Relaxed point defects in MgSnAsP (I212121)

Each is one defect in a periodic cell, named by the atoms that it adds and removes. Nearby atoms may have rearranged, and its site needn't be the most stable one. Unless it was free, the lattice is the bulk crystal's, which may come from another functional.

One Sn vacancy (As16Mg16P16Sn15), relaxed in r2SCAN+rVV10:
63
Lattice="0 12.0213 0 0 -6.0107 11.6742 11.8681 12.0213 -11.6742" pbc="T T T"
Mg 11.843 13.551 -10.348
Mg 11.809 19.548 -10.277
As 10.396 12.016 -8.806
As 10.423 17.994 -8.702
Sn 8.883 13.473 -7.281
Sn 8.88 19.51 -7.257
Mg 11.796 10.479 -7.239
Mg 11.844 16.465 -7.144
P 10.375 8.924 -5.811
P 7.352 12.056 -5.835
P 10.444 14.805 -5.768
P 7.456 18.042 -5.761
Mg 8.919 10.549 -4.499
Sn 5.952 7.513 -4.365
Sn 5.89 13.535 -4.386
Mg 9.012 16.488 -4.395
Sn 11.842 19.491 -4.335
As 10.478 12.167 -3.122
As 4.306 6.127 -2.902
As 7.517 9.004 -2.907
As 7.382 15.068 -2.913
As 4.411 12.022 -2.838
As 10.573 17.831 -2.801
Sn 5.857 4.572 -1.442
Mg 9.004 7.408 -1.412
Sn 5.992 10.513 -1.42
Mg 8.975 13.58 -1.441
Mg 2.849 7.709 -1.348
Mg 2.927 13.536 -1.293
P 10.386 9.118 -0.077
P 10.455 15.092 -0.065
P 4.431 3.092 0.02
P 1.444 6.036 -0.037
P 7.409 5.976 -0.021
P 4.444 9.114 0.02
P 7.472 12.019 -0.031
P 1.476 11.97 0.058
Sn 8.921 4.475 1.369
Sn 2.936 4.567 1.423
Mg 5.933 7.523 1.366
Sn 8.914 10.528 1.428
Mg 5.94 13.54 1.367
Sn 2.988 10.591 1.497
As 1.419 3.038 2.894
As 7.394 3.007 2.922
As 4.479 6.021 2.925
As 1.46 9.017 2.923
As 7.389 9.03 2.927
As 4.514 12.057 3
Sn 2.894 1.51 4.408
Sn 2.949 7.503 4.416
Mg 5.882 4.472 4.474
Mg 5.953 10.509 4.526
P 1.312 0.085 5.819
P 4.384 2.933 5.901
P 1.46 6.03 5.873
P 4.401 8.985 5.862
Mg 2.89 -1.434 7.189
As 0.142 1.598 7.22
Mg 3.017 4.583 7.216
As 1.528 -3.003 8.752
Sn -0.001 -1.431 10.149
Sn 0.454 4.192 10.16
